Relaxed point defects in Zr2CuGa5 (I4/mmm)

Each is one defect in a periodic cell, named by the atoms that it adds and removes. Nearby atoms may have rearranged, and its site needn't be the most stable one. Unless it was free, the lattice is the bulk crystal's, which may come from another functional.

One interstitial H atom (CuGa5HZr2), relaxed in r2SCAN with the lattice free:
9
Lattice="-2.9225 -2.9225 -4.0332 -2.854 2.8646 -4.0408 2.8645 -2.854 -4.0408" pbc="T T T"
Ga -1.591 -1.585 -10.13
Zr -0.079 -2.828 -8.013
Zr -2.834 -0.073 -8.013
H -0.951 -0.944 -7.494
Ga 1.46 -1.488 -5.989
Ga -1.495 1.466 -5.989
Ga -1.587 -1.581 -5.847
Cu -2.832 -2.825 -4.098
Ga -0.048 -0.041 -4.016
